Relaxed surfaces of VNb3B8 (P6/mmm)

Miller indices refer to the conventional cell with roughly a = 3.1 Å, c = 13.0 Å. A slab's termination, or an adsorbate's site, needn't be the most stable one. Unless it was free, the lattice is the bulk crystal's, which may come from another functional.

A (10-14) slab (40 B, 15 Nb and 5 V atoms), relaxed in r2SCAN:
60
Lattice="3.0748 0 0 0 16.8031 0 0 0 23.886" pbc="T T F"
B 1.537 0.584 7.506
B 0 4.918 7.458
B 1.537 9.229 7.502
B 0 13.481 7.678
B 1.537 4.304 7.825
Nb 0 2.448 7.864
Nb 1.537 6.755 7.854
B 0 8.605 7.862
B 0 16.795 7.917
Nb 0 11.037 7.953
B 1.537 12.87 8.022
V 1.537 15.121 8.049
B 1.537 3.201 9.488
B 0 7.482 9.49
B 0 15.728 9.511
B 1.537 11.764 9.607
Nb 1.537 0.771 9.893
Nb 0 5.039 9.855
Nb 1.537 9.319 9.899
V 0 13.453 9.968
B 0 2.62 10.189
B 1.537 6.893 10.177
B 1.537 15.153 10.21
B 0 11.179 10.283
B 0 1.49 11.608
B 1.537 5.753 11.581
B 0 10.033 11.647
B 1.537 14.013 11.566
Nb 1.537 3.337 11.943
Nb 0 7.603 11.93
V 1.537 11.739 11.943
Nb 0 15.875 11.956
B 0 13.445 12.239
B 1.537 0.922 12.305
B 0 5.185 12.278
B 1.537 9.465 12.32
B 0 12.299 13.603
B 0 4.055 13.697
B 1.537 8.325 13.675
B 1.537 16.585 13.709
V 0 10.025 13.918
Nb 0 1.636 14.031
Nb 1.537 5.904 13.993
Nb 1.537 14.159 13.987
B 1.537 11.714 14.278
B 1.537 3.474 14.398
B 0 7.75 14.374
B 0 15.996 14.396
V 1.537 8.357 15.837
B 1.537 10.608 15.864
Nb 0 12.441 15.933
Nb 0 4.227 16.022
B 0 6.683 15.968
B 0 14.873 16.024
Nb 1.537 16.723 16.032
B 1.537 2.371 16.061
B 0 9.997 16.208
B 0 1.757 16.428
B 1.537 6.091 16.38
B 1.537 14.249 16.384

A (11-28) slab (80 B, 30 Nb and 10 V atoms), relaxed in r2SCAN:
120
Lattice="5.3258 0 0 0 17.893 0 0 0 25.0263" pbc="T T F"
B 1.828 1.083 7.493
B 3.498 1.083 7.493
B 1.824 5.689 7.462
B 3.502 5.689 7.462
B 1.823 10.27 7.534
B 3.503 10.27 7.534
Nb 2.663 3.351 7.58
Nb 2.663 7.939 7.604
Nb 2.663 12.495 7.714
B 1.825 14.777 7.69
B 3.501 14.777 7.69
V 2.663 16.82 7.792
B 0.864 4.565 8.354
B 4.461 4.565 8.354
B 0.865 9.135 8.405
B 4.461 9.135 8.405
B 0.869 17.879 8.405
B 4.457 17.879 8.405
B 0.862 13.661 8.543
B 4.464 13.661 8.543
Nb 0 2.283 8.557
Nb 0 6.857 8.562
Nb 0 11.408 8.658
V 0 15.782 8.726
B 1.769 3.537 9.676
B 3.557 3.537 9.676
Nb 2.663 5.8 9.723
B 1.769 8.093 9.701
B 3.557 8.093 9.701
B 1.76 16.889 9.712
B 3.565 16.889 9.712
Nb 2.663 1.256 9.754
Nb 2.663 10.354 9.802
B 1.769 12.634 9.824
B 3.557 12.634 9.824
V 2.663 14.757 9.837
Nb 0 0.188 10.829
B 0.883 2.452 10.798
B 4.442 2.452 10.798
Nb 0 4.72 10.809
B 0.885 6.998 10.799
B 4.44 6.998 10.799
B 0.883 15.798 10.791
B 4.442 15.798 10.791
Nb 0 9.272 10.851
B 0.883 11.544 10.907
B 4.442 11.544 10.907
V 0 13.666 10.89
B 1.778 14.753 11.92
B 3.548 14.753 11.92
B 1.776 1.408 11.972
B 3.549 1.408 11.972
Nb 2.663 3.674 11.951
B 1.777 5.943 11.956
B 3.549 5.943 11.956
Nb 2.663 8.219 11.972
B 1.777 10.493 12.036
B 3.548 10.493 12.036
V 2.663 12.632 11.97
Nb 2.663 17.035 11.967
B 0.885 13.669 12.99
B 4.44 13.669 12.99
B 0.886 0.325 13.07
B 4.439 0.325 13.07
Nb 0 2.594 13.075
B 0.886 4.861 13.054
B 4.439 4.861 13.054
Nb 0 7.126 13.059
B 0.885 9.408 13.106
B 4.441 9.408 13.106
V 0 11.53 13.057
Nb 0 15.942 13.054
V 2.663 10.495 14.137
B 1.78 12.617 14.12
B 3.546 12.617 14.12
Nb 2.663 1.548 14.217
B 1.78 3.816 14.228
B 3.546 3.816 14.228
Nb 2.663 6.081 14.197
B 1.779 8.363 14.235
B 3.546 8.363 14.235
Nb 2.663 14.889 14.175
B 1.778 17.163 14.227
B 3.548 17.163 14.227
V 0 9.404 15.19
B 0.894 11.527 15.202
B 4.432 11.527 15.202
Nb 0 13.808 15.225
Nb 0 0.468 15.304
Nb 0 5.012 15.273
B 0.903 7.273 15.314
B 4.423 7.273 15.314
B 0.894 16.068 15.325
B 4.432 16.068 15.325
B 0.894 2.731 15.35
B 4.431 2.731 15.35
V 2.663 8.379 16.3
Nb 2.663 12.754 16.369
Nb 2.663 3.985 16.469
B 1.801 10.501 16.484
B 3.524 10.501 16.484
Nb 2.663 17.305 16.464
B 1.794 6.282 16.622
B 3.532 6.282 16.622
B 1.798 15.027 16.621
B 3.528 15.027 16.621
B 1.799 1.703 16.672
B 3.527 1.703 16.672
V 0 7.341 17.234
B 0.838 9.385 17.337
B 4.488 9.385 17.337
Nb 0 11.667 17.312
Nb 0 2.917 17.447
Nb 0 16.222 17.423
B 0.835 5.186 17.533
B 4.49 5.186 17.533
B 0.84 13.891 17.493
B 4.485 13.891 17.493
B 0.839 0.58 17.564
B 4.487 0.58 17.564

A (10-13) slab (40 B, 15 Nb and 5 V atoms), relaxed in r2SCAN with the first 21 atoms held:
60
Lattice="3.0748 0 0 1.5374 15.2547 0 0 0 26.1619" pbc="T T F"
B 3.075 10.474 11.21
Nb 1.537 12.359 11.327
B 3.075 14.247 11.446
B 1.537 6.555 11.927
V 3.075 8.282 11.947
B 1.537 10.009 11.966
B 3.075 2.317 12.447
Nb 1.537 4.205 12.566
B 3.075 6.091 12.683
B 3.075 13.318 12.958
Nb 1.537 15.212 13.081
B 1.537 1.852 13.204
B 1.537 9.079 13.479
Nb 3.075 10.965 13.596
B 1.537 12.853 13.714
B 3.075 5.161 14.196
V 1.537 6.888 14.215
B 3.075 8.614 14.235
B 1.537 0.922 14.716
Nb 3.075 2.811 14.835
B 1.537 4.696 14.952
B 1.537 9.336 7.473
V 3.075 10.871 7.662
B 3.075 5.147 7.936
B 3.075 8.778 7.952
Nb 1.537 6.97 8.129
B 1.537 0.943 8.437
B 1.537 4.587 8.383
Nb 3.075 2.782 8.627
B 3.075 0.369 8.84
B 1.537 11.91 8.882
Nb 3.075 13.844 9.147
B 3.075 7.938 9.654
V 1.537 9.673 9.739
B 3.075 11.426 9.695
B 1.537 3.724 10.154
Nb 3.075 5.587 10.305
B 1.537 7.471 10.409
B 1.537 14.735 10.674
Nb 1.537 1.363 10.827
B 3.075 3.244 10.912
B 1.537 11.936 15.253
Nb 3.075 13.817 15.34
B 3.075 0.43 15.488
B 3.075 7.709 15.769
Nb 1.537 9.599 15.838
B 3.075 11.458 16.011
V 3.075 5.495 16.423
B 1.537 7.227 16.519
B 1.537 3.77 16.571
Nb 1.537 1.382 17.02
B 3.075 3.259 17.167
B 1.537 14.814 17.272
Nb 1.537 12.402 17.538
B 3.075 14.253 17.71
B 3.075 10.589 17.786
Nb 3.075 8.224 18.034
B 1.537 6.336 18.175
B 1.537 10.042 18.225
B 3.075 5.978 18.537
